Relaxed structures from a DFT study of N on Zr's site in free-standing monolayer ZrNCl (β)

They can include metastable forms and reference structures, such as a clean host or a free molecule. Learned potentials proposed many of the starting structures, and made any amorphous part.

A slab (Cl54N55Zr53, charge -1), relaxed in HSE06:
162
Lattice="16.2183 9.3637 0 -16.2183 9.3637 0 0 0 22" pbc="T T F"
Cl -0.017 2.226 7.733
Cl 14.283 8.266 7.733
Cl -3.658 2.111 7.837
Cl 3.563 2.094 7.904
Cl -5.361 5.143 7.925
Cl -1.823 5.123 7.942
Cl -8.957 5.171 7.876
Cl 1.778 5.243 7.867
Cl 5.388 5.209 7.86
Cl 8.987 5.205 7.855
Cl -14.396 8.312 7.881
Cl -10.793 8.311 7.865
Cl -7.194 8.283 7.872
Cl -3.602 8.282 7.875
Cl -0.014 8.341 7.856
Cl 3.617 8.35 7.855
Cl 7.243 8.341 7.874
Cl 10.871 8.381 7.941
Cl -9.035 11.427 7.86
Cl -5.423 11.42 7.855
Cl 9.083 11.434 7.925
Cl -1.817 11.455 7.861
Cl 1.804 11.474 7.861
Cl 5.447 11.452 7.871
Cl -3.651 14.566 7.866
Cl -0.032 14.594 7.903
Cl 3.625 14.555 7.865
Zr -1.703 0.983 9.313
Zr -7.172 4.14 9.711
Zr 7.174 4.143 9.666
Zr -0.005 4.169 9.714
Zr 3.576 4.171 9.68
Zr -12.615 7.283 9.678
Zr -9.004 7.264 9.678
Zr -5.395 7.257 9.693
Zr -1.8 7.302 9.689
Zr 1.803 7.318 9.658
Zr 5.398 7.292 9.669
Zr 8.995 7.271 9.688
Zr 12.605 7.284 9.714
Zr -10.85 10.382 9.69
Zr -7.232 10.379 9.667
Zr -3.617 10.406 9.67
Zr -0.001 10.443 9.666
Zr 3.613 10.437 9.667
Zr 7.236 10.407 9.693
Zr -5.436 13.507 9.658
Zr -1.825 13.545 9.68
Zr 5.425 13.529 9.678
Zr 1.802 13.569 9.69
Zr 1.773 1.045 9.766
Zr -3.548 4.109 9.768
Zr 10.886 10.381 9.768
Zr -0.019 16.67 9.765
N -0.088 0.051 9.916
N 5.377 3.115 10.115
N 1.748 3.192 10.123
N -10.779 6.223 10.111
N -7.186 6.209 10.138
N 7.187 6.234 10.11
N 0.002 6.288 10.117
N 3.594 6.263 10.108
N -12.623 9.339 10.122
N -9.025 9.344 10.116
N -5.412 9.342 10.115
N -1.806 9.386 10.11
N 1.806 9.406 10.099
N 5.421 9.379 10.114
N -7.243 12.46 10.098
N -3.627 12.483 10.108
N -0.01 12.513 10.116
N 3.613 12.507 10.116
N 7.247 12.482 10.138
N -5.445 15.581 10.116
N -1.89 15.618 10.122
N 1.819 15.627 10.122
N -5.34 3.082 10.205
N -3.587 6.207 10.153
N 9.049 9.366 10.153
N -1.759 2.918 10.284
N 12.813 9.43 10.286
N 1.941 1.171 11.82
N 7.185 4.15 11.814
N 3.603 4.189 11.829
N -0.029 4.277 11.846
N -12.574 7.26 11.812
N -8.985 7.266 11.826
N -5.4 7.275 11.842
N -1.806 7.326 11.832
N 1.813 7.341 11.806
N 5.398 7.296 11.817
N 8.97 7.264 11.831
N 12.499 7.251 11.846
N -10.815 10.398 11.835
N -7.22 10.384 11.816
N -3.62 10.404 11.818
N -0.002 10.43 11.815
N 3.615 10.424 11.816
N 7.217 10.401 11.841
N -5.451 13.486 11.805
N -1.826 13.514 11.829
N 1.806 13.532 11.835
N 5.433 13.511 11.826
N -0.044 16.463 11.819
N -7.157 4.132 11.86
N -3.539 4.173 11.904
N 10.834 10.341 11.904
N -1.218 0.723 12.333
Zr -5.374 3.102 12.328
Zr 1.819 3.117 12.322
Zr 5.378 3.104 12.267
Zr -10.82 6.247 12.271
Zr -7.203 6.234 12.287
Zr 7.173 6.223 12.265
Zr -3.592 6.279 12.298
Zr 0.023 6.331 12.277
Zr 3.597 6.261 12.266
Zr -9.032 9.348 12.272
Zr 8.984 9.334 12.297
Zr -12.667 9.365 12.309
Zr -5.418 9.364 12.268
Zr -1.803 9.404 12.265
Zr 1.809 9.409 12.256
Zr 5.399 9.374 12.268
Zr -7.244 12.456 12.256
Zr -3.624 12.482 12.266
Zr 0 12.519 12.267
Zr 3.606 12.512 12.272
Zr 7.217 12.484 12.287
Zr -5.472 15.541 12.276
Zr -1.79 15.596 12.321
Zr 1.774 15.652 12.309
Zr -1.702 3.273 12.384
Zr 12.531 9.201 12.384
N 15.874 9.56 12.733
Cl -3.422 1.974 14.033
Cl 3.647 2.135 14.127
Cl -8.974 5.18 14.086
Cl -5.372 5.177 14.111
Cl 5.405 5.222 14.075
Cl -1.819 5.328 14.121
Cl 1.839 5.344 14.079
Cl -14.181 8.188 14.135
Cl -10.741 8.304 14.084
Cl -7.191 8.31 14.083
Cl -3.611 8.348 14.087
Cl 7.183 8.316 14.086
Cl 10.694 8.274 14.12
Cl 0.006 8.375 14.077
Cl 3.611 8.358 14.07
Cl -9.006 11.439 14.076
Cl -5.433 11.421 14.07
Cl -1.82 11.436 14.076
Cl 1.808 11.443 14.076
Cl 5.425 11.436 14.083
Cl 9.048 11.427 14.111
Cl -7.251 14.535 14.077
Cl -3.71 14.464 14.08
Cl -0.025 14.504 14.126
Cl 3.656 14.513 14.084
Cl 0.047 2.574 14.267
Cl -2.202 17.409 14.26

A slab (Cl54N55Zr53, charge -1), relaxed in HSE06:
162
Lattice="16.2183 9.3637 0 -16.2183 9.3637 0 0 0 22" pbc="T T F"
Cl -3.687 2.129 7.813
Cl 0.006 2.06 7.89
Cl -8.975 5.182 7.921
Cl -5.394 5.199 7.926
Cl -1.813 5.212 7.909
Cl 1.793 5.234 7.904
Cl 5.39 5.201 7.926
Cl 8.979 5.19 7.914
Cl -10.791 8.307 7.922
Cl -7.197 8.312 7.925
Cl -3.605 8.329 7.92
Cl 3.606 8.34 7.92
Cl 7.203 8.321 7.921
Cl 10.799 8.329 7.91
Cl -0.004 8.357 7.914
Cl -9.022 11.434 7.929
Cl -5.42 11.435 7.92
Cl 5.422 11.44 7.925
Cl 9.019 11.436 7.926
Cl -1.809 11.459 7.926
Cl 1.806 11.46 7.929
Cl -3.637 14.557 7.904
Cl 3.63 14.555 7.922
Cl -1.781 17.692 7.891
Cl 3.593 2.08 7.967
Cl -0.005 14.576 7.967
Cl -14.528 8.388 8.059
Zr -1.92 1.109 9.457
Zr 7.183 4.147 9.739
Zr -7.196 4.155 9.738
Zr -3.603 4.181 9.737
Zr -0.004 4.191 9.705
Zr 3.59 4.175 9.747
Zr -8.995 7.271 9.738
Zr -5.403 7.286 9.737
Zr -1.799 7.311 9.724
Zr 1.801 7.31 9.724
Zr 5.396 7.285 9.734
Zr 8.987 7.267 9.725
Zr 12.587 7.273 9.706
Zr -7.217 10.395 9.738
Zr -3.611 10.412 9.734
Zr 0 10.433 9.739
Zr 3.608 10.416 9.738
Zr 7.208 10.4 9.737
Zr 10.797 10.393 9.738
Zr -5.43 13.513 9.724
Zr -1.821 13.53 9.747
Zr 5.424 13.519 9.738
Zr -12.587 7.267 9.756
Zr -14.347 10.436 9.85
Zr -10.809 10.387 9.758
Zr 1.819 13.531 9.758
Zr 0.007 16.57 9.849
N -1.818 3.088 10.14
N 12.636 9.396 10.142
N -5.383 3.108 10.178
N 5.388 3.116 10.188
N 1.766 3.19 10.159
N -10.766 6.216 10.175
N -7.187 6.227 10.179
N -3.597 6.248 10.174
N 7.189 6.233 10.174
N 10.779 6.225 10.153
N -0.001 6.28 10.153
N 3.593 6.26 10.173
N -12.572 9.327 10.176
N -9.002 9.348 10.184
N -5.407 9.36 10.178
N -1.803 9.385 10.173
N 1.801 9.39 10.174
N 5.409 9.366 10.178
N 9.009 9.355 10.175
N -7.231 12.473 10.174
N -3.625 12.486 10.173
N -0.005 12.503 10.188
N 3.622 12.485 10.184
N 7.232 12.475 10.179
N -1.88 15.604 10.159
N 1.856 15.587 10.176
N -0.142 0.082 10.34
N 15.692 9.662 11.609
N -1.64 0.948 11.653
N 2.018 1.176 11.849
N -0.051 4.217 11.839
N 12.54 7.3 11.839
N -0.009 16.389 11.848
N -7.178 4.144 11.886
N -3.569 4.162 11.882
N 3.602 4.187 11.893
N 7.193 4.156 11.888
N -12.556 7.25 11.876
N -8.979 7.271 11.888
N -5.396 7.281 11.887
N -1.806 7.307 11.873
N 1.797 7.31 11.873
N 5.399 7.286 11.884
N 8.988 7.274 11.874
N -10.787 10.399 11.906
N -7.204 10.399 11.889
N -3.61 10.408 11.884
N -0.003 10.42 11.888
N 3.611 10.403 11.889
N 7.215 10.396 11.887
N 10.829 10.374 11.883
N -5.432 13.517 11.873
N -1.825 13.514 11.892
N 1.819 13.506 11.906
N 5.432 13.504 11.888
Zr -5.378 3.106 12.324
Zr -1.737 3.149 12.324
Zr 5.382 3.108 12.341
Zr -10.797 6.234 12.337
Zr -7.194 6.233 12.333
Zr 7.189 6.231 12.33
Zr 10.783 6.229 12.313
Zr -3.591 6.251 12.328
Zr -0.002 6.274 12.313
Zr 3.591 6.25 12.333
Zr 9.009 9.348 12.328
Zr 12.622 9.294 12.326
Zr -9.009 9.353 12.344
Zr -5.406 9.365 12.333
Zr -1.802 9.386 12.33
Zr 1.8 9.383 12.33
Zr 5.405 9.363 12.333
Zr -7.226 12.477 12.33
Zr -3.617 12.492 12.333
Zr 0 12.512 12.34
Zr 3.615 12.489 12.344
Zr 7.223 12.477 12.334
Zr 1.795 3.111 12.358
Zr -12.629 9.354 12.378
Zr -1.797 15.617 12.358
Zr 1.804 15.623 12.378
Cl -3.516 2.031 14.055
Cl -0.039 2.271 14.092
Cl -8.968 5.178 14.142
Cl -5.375 5.178 14.134
Cl -1.815 5.23 14.119
Cl 5.405 5.22 14.143
Cl 8.995 5.203 14.134
Cl 1.784 5.262 14.127
Cl -14.247 8.226 14.126
Cl -7.179 8.312 14.145
Cl -3.6 8.325 14.138
Cl -0.008 8.336 14.133
Cl 3.603 8.33 14.139
Cl 7.208 8.319 14.138
Cl 10.782 8.321 14.12
Cl 14.232 8.261 14.092
Cl -8.991 11.448 14.149
Cl -5.413 11.442 14.139
Cl -1.818 11.437 14.142
Cl 1.809 11.426 14.148
Cl 5.431 11.425 14.145
Cl 9.046 11.43 14.135
Cl -3.665 14.551 14.127
Cl 3.647 2.125 14.187
Cl -10.737 8.3 14.153
Cl -0.016 14.506 14.187
Cl 3.662 14.513 14.153

A slab (Cl54N55Zr53, charge -2, net moment 1 μB), relaxed in r2SCAN+rVV10:
162
Lattice="16.2167 9.3627 0 -16.2167 9.3627 0 0 0 22" pbc="T T F"
Cl -3.636 2.123 7.798
Cl 0 2.056 7.887
Cl 3.576 2.076 7.94
Cl -8.981 5.19 7.876
Cl -5.405 5.217 7.871
Cl 1.796 5.226 7.874
Cl 5.382 5.192 7.893
Cl 8.968 5.182 7.872
Cl -1.808 5.258 7.851
Cl -10.816 8.318 7.893
Cl -7.214 8.325 7.884
Cl -3.615 8.349 7.876
Cl 3.604 8.33 7.882
Cl 7.196 8.311 7.877
Cl 10.788 8.321 7.861
Cl 14.414 8.327 7.865
Cl 0 8.366 7.873
Cl -9.038 11.434 7.896
Cl -5.431 11.438 7.88
Cl 1.81 11.449 7.885
Cl 5.423 11.429 7.879
Cl 9.012 11.438 7.871
Cl -1.811 11.458 7.883
Cl -3.638 14.549 7.863
Cl 3.644 14.544 7.871
Cl 0.002 14.553 7.909
Cl 1.679 17.747 8.035
Zr -1.884 1.118 9.528
Zr 7.173 4.144 9.715
Zr -7.193 4.156 9.7
Zr -3.605 4.198 9.691
Zr -0.005 4.202 9.682
Zr 3.575 4.156 9.732
Zr -12.593 7.272 9.732
Zr -9.002 7.276 9.711
Zr -5.408 7.295 9.703
Zr -1.802 7.32 9.691
Zr 1.8 7.309 9.702
Zr 5.393 7.273 9.708
Zr 8.989 7.267 9.692
Zr 12.593 7.284 9.679
Zr -10.847 10.386 9.742
Zr -7.234 10.399 9.712
Zr -3.618 10.419 9.705
Zr -0.001 10.435 9.711
Zr 3.614 10.407 9.707
Zr 7.215 10.393 9.702
Zr 10.808 10.397 9.697
Zr -5.433 13.517 9.694
Zr -1.821 13.531 9.717
Zr 1.828 13.519 9.719
Zr 5.428 13.516 9.703
Zr 0.003 16.546 9.798
Zr 1.783 1.059 9.88
N -5.388 3.116 10.134
N -1.814 3.167 10.085
N -10.767 6.216 10.15
N -7.192 6.233 10.149
N 7.186 6.228 10.15
N 10.773 6.224 10.121
N -3.602 6.27 10.139
N -0.004 6.296 10.131
N -1.807 9.395 10.147
N 9.012 9.352 10.141
N 12.615 9.391 10.097
N -3.627 12.488 10.148
N 7.234 12.47 10.145
N -1.868 15.594 10.125
N 1.882 15.56 10.133
N 5.377 3.112 10.176
N 1.761 3.166 10.16
N 3.588 6.249 10.156
N -12.618 9.339 10.178
N -9.024 9.354 10.164
N -5.419 9.37 10.153
N 1.802 9.39 10.152
N 5.413 9.356 10.152
N -7.238 12.475 10.151
N -0.005 12.503 10.162
N 3.635 12.473 10.153
N 16.022 9.376 10.329
N 15.136 9.293 11.42
N -1.662 1.084 11.765
N -0.032 4.231 11.832
N 12.539 7.28 11.818
N 0.043 16.32 11.821
N 1.936 1.142 11.89
N -7.179 4.148 11.864
N -3.592 4.181 11.852
N 3.591 4.177 11.896
N 7.185 4.154 11.881
N -12.55 7.253 11.87
N -8.982 7.274 11.877
N -5.403 7.289 11.87
N -1.81 7.316 11.858
N 1.799 7.311 11.866
N 5.398 7.279 11.874
N 8.985 7.276 11.857
N -10.813 10.395 11.906
N -7.218 10.4 11.878
N -3.617 10.412 11.871
N -0.003 10.421 11.876
N 3.618 10.394 11.875
N 7.221 10.393 11.868
N 10.843 10.375 11.857
N -5.435 13.514 11.859
N -1.826 13.523 11.881
N 1.832 13.479 11.889
N 5.438 13.501 11.87
Zr -5.366 3.101 12.3
Zr -1.738 3.137 12.295
Zr 5.371 3.106 12.344
Zr -10.794 6.232 12.329
Zr -7.193 6.232 12.321
Zr 3.587 6.242 12.331
Zr 7.193 6.232 12.323
Zr 10.792 6.238 12.303
Zr -3.595 6.251 12.314
Zr -0.008 6.275 12.311
Zr 12.692 9.311 12.294
Zr -9.025 9.355 12.339
Zr -5.413 9.369 12.324
Zr -1.807 9.389 12.32
Zr 1.8 9.383 12.325
Zr 5.415 9.356 12.323
Zr 9.033 9.352 12.311
Zr -7.228 12.48 12.324
Zr -3.616 12.502 12.324
Zr -0.003 12.517 12.33
Zr 3.625 12.476 12.333
Zr 7.232 12.473 12.317
Zr -1.78 15.65 12.34
Zr 1.768 3.099 12.378
Zr -12.664 9.351 12.387
Zr 1.826 15.591 12.372
Cl -3.546 2.054 14.069
Cl -0.034 2.299 14.136
Cl -8.966 5.177 14.141
Cl -5.386 5.19 14.131
Cl 8.989 5.201 14.137
Cl -1.824 5.253 14.118
Cl 1.788 5.276 14.144
Cl 14.238 8.237 14.138
Cl -7.187 8.315 14.147
Cl -3.609 8.334 14.138
Cl -0.011 8.344 14.138
Cl 3.608 8.331 14.144
Cl 7.211 8.318 14.137
Cl 10.788 8.321 14.11
Cl -5.42 11.443 14.142
Cl -1.82 11.437 14.143
Cl 5.438 11.419 14.144
Cl 9.044 11.431 14.127
Cl -3.664 14.545 14.128
Cl 1.95 17.562 14.144
Cl 3.634 2.116 14.202
Cl 5.403 5.218 14.152
Cl -10.743 8.294 14.163
Cl -8.999 11.446 14.156
Cl 1.815 11.418 14.152
Cl -0.004 14.487 14.196
Cl 3.678 14.494 14.161

A slab (Cl54N55Zr53, charge -2, net moment 1 μB), relaxed in r2SCAN+rVV10:
162
Lattice="16.2167 9.3627 0 -16.2167 9.3627 0 0 0 22" pbc="T T F"
Cl -3.631 2.126 7.798
Cl 0.004 2.058 7.888
Cl 3.58 2.078 7.941
Cl -8.977 5.193 7.876
Cl -5.401 5.22 7.871
Cl 1.8 5.228 7.875
Cl 5.386 5.195 7.893
Cl 8.972 5.185 7.872
Cl -1.804 5.261 7.851
Cl -10.812 8.321 7.893
Cl -7.21 8.328 7.884
Cl 3.608 8.332 7.882
Cl 7.201 8.314 7.878
Cl 10.793 8.323 7.862
Cl 14.418 8.331 7.865
Cl -3.61 8.352 7.876
Cl 0.004 8.369 7.873
Cl -9.034 11.436 7.896
Cl -5.427 11.441 7.88
Cl 5.427 11.431 7.879
Cl 9.016 11.441 7.871
Cl -1.807 11.46 7.883
Cl 1.814 11.452 7.885
Cl 3.648 14.547 7.871
Cl -3.634 14.552 7.863
Cl 0.007 14.556 7.909
Cl 1.683 17.749 8.034
Zr -1.88 1.121 9.529
Zr 7.177 4.147 9.715
Zr -7.189 4.159 9.7
Zr -3.601 4.201 9.69
Zr -0.001 4.205 9.682
Zr 3.579 4.159 9.732
Zr -12.589 7.275 9.732
Zr -8.998 7.279 9.711
Zr -5.404 7.298 9.703
Zr -1.798 7.323 9.691
Zr 1.805 7.312 9.702
Zr 5.397 7.276 9.709
Zr 8.994 7.269 9.692
Zr 12.598 7.287 9.679
Zr -10.843 10.389 9.742
Zr -7.23 10.402 9.712
Zr -3.614 10.422 9.705
Zr 0.003 10.438 9.711
Zr 3.618 10.41 9.708
Zr 7.219 10.396 9.703
Zr 10.812 10.4 9.698
Zr -5.429 13.52 9.694
Zr -1.817 13.533 9.717
Zr 1.832 13.521 9.72
Zr 5.432 13.519 9.704
Zr 0.008 16.549 9.797
Zr 1.787 1.062 9.88
N -5.385 3.119 10.134
N -1.81 3.171 10.084
N -7.189 6.236 10.149
N 10.778 6.227 10.122
N -3.598 6.273 10.139
N 0 6.299 10.131
N -1.803 9.398 10.147
N 9.017 9.355 10.141
N 12.619 9.394 10.097
N -3.623 12.491 10.148
N 7.238 12.473 10.146
N -1.864 15.596 10.125
N 1.885 15.563 10.134
N 5.381 3.115 10.176
N 1.765 3.168 10.16
N -10.763 6.219 10.15
N 7.191 6.231 10.15
N 3.593 6.252 10.157
N -12.614 9.342 10.178
N -9.02 9.357 10.164
N -5.415 9.373 10.153
N 1.806 9.392 10.152
N 5.417 9.359 10.152
N -7.234 12.478 10.152
N -0.001 12.505 10.162
N 3.639 12.475 10.153
N 16.026 9.377 10.328
N 15.141 9.296 11.419
N -1.656 1.088 11.764
N -0.028 4.233 11.832
N 12.543 7.283 11.819
N 0.046 16.323 11.821
N 1.939 1.144 11.89
N -7.175 4.151 11.864
N -3.588 4.184 11.852
N 3.595 4.179 11.896
N 7.189 4.157 11.881
N -12.546 7.256 11.87
N -8.978 7.277 11.877
N -5.399 7.291 11.87
N -1.806 7.319 11.858
N 1.803 7.314 11.867
N 5.402 7.282 11.875
N 8.99 7.279 11.857
N -10.809 10.398 11.907
N -7.214 10.403 11.879
N -3.613 10.415 11.871
N 0.001 10.423 11.877
N 3.622 10.396 11.876
N 7.225 10.395 11.869
N 10.847 10.378 11.857
N -5.431 13.517 11.859
N -1.822 13.525 11.882
N 1.836 13.482 11.889
N 5.442 13.504 11.871
Zr -5.362 3.104 12.3
Zr -1.735 3.139 12.295
Zr 5.375 3.109 12.344
Zr -10.79 6.235 12.33
Zr -7.189 6.235 12.321
Zr 3.591 6.245 12.332
Zr 7.197 6.235 12.323
Zr 10.796 6.241 12.304
Zr -3.591 6.254 12.314
Zr -0.004 6.277 12.311
Zr 12.697 9.315 12.293
Zr -9.021 9.358 12.339
Zr -5.409 9.372 12.324
Zr -1.803 9.392 12.321
Zr 1.805 9.385 12.325
Zr 5.419 9.359 12.324
Zr 9.037 9.355 12.311
Zr -7.224 12.483 12.325
Zr -3.612 12.505 12.325
Zr 0.001 12.52 12.331
Zr 3.629 12.479 12.334
Zr 7.236 12.476 12.318
Zr -1.775 15.653 12.34
Zr 1.771 3.102 12.378
Zr -12.66 9.354 12.387
Zr 1.83 15.594 12.372
Cl -3.542 2.057 14.07
Cl -0.03 2.303 14.137
Cl -8.962 5.18 14.142
Cl -5.382 5.193 14.132
Cl 8.994 5.204 14.138
Cl -1.821 5.255 14.118
Cl 1.792 5.279 14.144
Cl 14.244 8.241 14.137
Cl -7.183 8.318 14.147
Cl -3.605 8.337 14.138
Cl -0.007 8.347 14.138
Cl 3.612 8.333 14.144
Cl 7.215 8.321 14.138
Cl 10.793 8.324 14.111
Cl -5.416 11.445 14.142
Cl -1.816 11.44 14.144
Cl 5.442 11.422 14.145
Cl 9.047 11.434 14.128
Cl -3.66 14.548 14.129
Cl 1.954 17.564 14.145
Cl 3.637 2.118 14.202
Cl 5.407 5.221 14.153
Cl -10.739 8.297 14.164
Cl -8.995 11.449 14.156
Cl 1.819 11.421 14.153
Cl 0 14.489 14.196
Cl 3.682 14.497 14.161

A slab (Cl54N55Zr53, charge -2, net moment 1 μB), relaxed in r2SCAN+rVV10:
162
Lattice="16.2167 9.3627 0 -16.2167 9.3627 0 0 0 22" pbc="T T F"
Cl -0.023 2.197 7.726
Cl 14.288 8.286 7.702
Cl -3.638 2.112 7.801
Cl -8.95 5.171 7.842
Cl 1.776 5.244 7.843
Cl 5.383 5.207 7.843
Cl 8.978 5.2 7.836
Cl -10.775 8.309 7.829
Cl -7.191 8.298 7.845
Cl -0.015 8.347 7.837
Cl 3.609 8.339 7.837
Cl -9.033 11.433 7.839
Cl -5.426 11.43 7.836
Cl 5.447 11.432 7.842
Cl -1.819 11.457 7.839
Cl 1.805 11.457 7.835
Cl 3.655 14.528 7.819
Cl -3.656 14.561 7.837
Cl 1.842 17.654 7.828
Cl 3.57 2.095 7.871
Cl -5.366 5.167 7.884
Cl -1.822 5.168 7.896
Cl -3.604 8.307 7.85
Cl 7.226 8.328 7.851
Cl 10.827 8.356 7.89
Cl 9.067 11.432 7.883
Cl -0.021 14.572 7.86
Zr 14.481 10.35 9.358
Zr -12.593 7.273 9.643
Zr 1.764 1.033 9.739
Zr -7.168 4.141 9.688
Zr -3.555 4.122 9.739
Zr 7.168 4.145 9.661
Zr -0.024 4.167 9.695
Zr 3.559 4.161 9.673
Zr -8.995 7.267 9.661
Zr -5.394 7.269 9.676
Zr -1.803 7.306 9.677
Zr 1.795 7.31 9.654
Zr 5.392 7.281 9.664
Zr 8.993 7.273 9.674
Zr 12.597 7.301 9.688
Zr -10.852 10.382 9.674
Zr -7.232 10.389 9.659
Zr -3.616 10.418 9.662
Zr -0.005 10.444 9.66
Zr 3.614 10.42 9.657
Zr 7.235 10.397 9.676
Zr 10.879 10.383 9.735
Zr -5.435 13.517 9.651
Zr 1.816 13.549 9.663
Zr 5.434 13.517 9.657
Zr -1.825 13.561 9.668
Zr 0.005 16.64 9.718
N 16.144 9.375 9.885
N 5.369 3.115 10.11
N 1.738 3.177 10.104
N -10.763 6.214 10.092
N -7.183 6.217 10.122
N -3.59 6.228 10.138
N 7.184 6.232 10.108
N 10.77 6.223 10.107
N -0.005 6.289 10.111
N 3.586 6.254 10.108
N -12.618 9.331 10.095
N -9.023 9.348 10.107
N -5.413 9.357 10.109
N -1.808 9.392 10.107
N 1.8 9.399 10.098
N 5.419 9.365 10.11
N 9.041 9.36 10.136
N -7.244 12.469 10.098
N -3.625 12.493 10.103
N -0.014 12.515 10.106
N 3.627 12.488 10.101
N 7.248 12.473 10.12
N -1.881 15.632 10.088
N 1.865 15.594 10.076
N -1.776 2.978 10.211
N -5.351 3.096 10.169
N 12.746 9.414 10.192
N 1.922 1.143 11.798
N 7.176 4.149 11.825
N 3.582 4.173 11.836
N -0.033 4.264 11.846
N -12.557 7.258 11.801
N -8.983 7.272 11.826
N -5.404 7.289 11.841
N -1.809 7.328 11.84
N 1.808 7.331 11.819
N 5.391 7.284 11.829
N 8.972 7.269 11.837
N 12.513 7.263 11.839
N -10.822 10.394 11.836
N -7.224 10.392 11.824
N -3.62 10.415 11.826
N -0.003 10.434 11.824
N 3.615 10.41 11.823
N 7.215 10.396 11.84
N -5.447 13.496 11.814
N -1.828 13.538 11.831
N 1.821 13.506 11.828
N 5.435 13.506 11.823
N 0.011 16.377 11.769
N -7.167 4.14 11.853
N -3.574 4.188 11.893
N 10.837 10.361 11.885
N 14.984 9.386 12.047
N -1.615 1.113 12.173
Zr -5.37 3.1 12.327
Zr 1.777 3.078 12.32
Zr 5.362 3.1 12.276
Zr -10.81 6.243 12.272
Zr -7.201 6.235 12.291
Zr 3.585 6.243 12.281
Zr 7.177 6.225 12.279
Zr -3.601 6.278 12.301
Zr 0.013 6.313 12.287
Zr 9.005 9.344 12.297
Zr -12.685 9.356 12.301
Zr -9.037 9.352 12.279
Zr -5.419 9.374 12.278
Zr -1.805 9.406 12.278
Zr 1.804 9.402 12.271
Zr 5.403 9.363 12.279
Zr -7.242 12.467 12.27
Zr -3.618 12.502 12.277
Zr -0.003 12.531 12.271
Zr 3.614 12.498 12.277
Zr 7.223 12.479 12.288
Zr -5.45 15.567 12.283
Zr -1.771 15.641 12.312
Zr 1.801 15.627 12.298
Zr -1.73 3.261 12.417
Zr 12.6 9.247 12.404
Cl 3.623 2.11 14.134
Cl -8.979 5.185 14.101
Cl -5.396 5.209 14.124
Cl 5.393 5.211 14.099
Cl 8.968 5.179 14.099
Cl -1.818 5.321 14.145
Cl 1.812 5.307 14.105
Cl -10.756 8.3 14.099
Cl -7.198 8.319 14.101
Cl 3.606 8.347 14.095
Cl 7.186 8.315 14.105
Cl 10.727 8.296 14.126
Cl -3.614 8.356 14.107
Cl 0.001 8.374 14.1
Cl -9.015 11.438 14.097
Cl -5.434 11.431 14.093
Cl -1.818 11.448 14.094
Cl 1.812 11.44 14.096
Cl 5.423 11.431 14.1
Cl 9.02 11.431 14.119
Cl -3.696 14.49 14.099
Cl -0.008 14.502 14.14
Cl 3.662 14.514 14.099
Cl 1.94 17.583 14.083
Cl -3.583 2.072 14.163
Cl 0.006 2.395 14.212
Cl -2.122 17.458 14.298
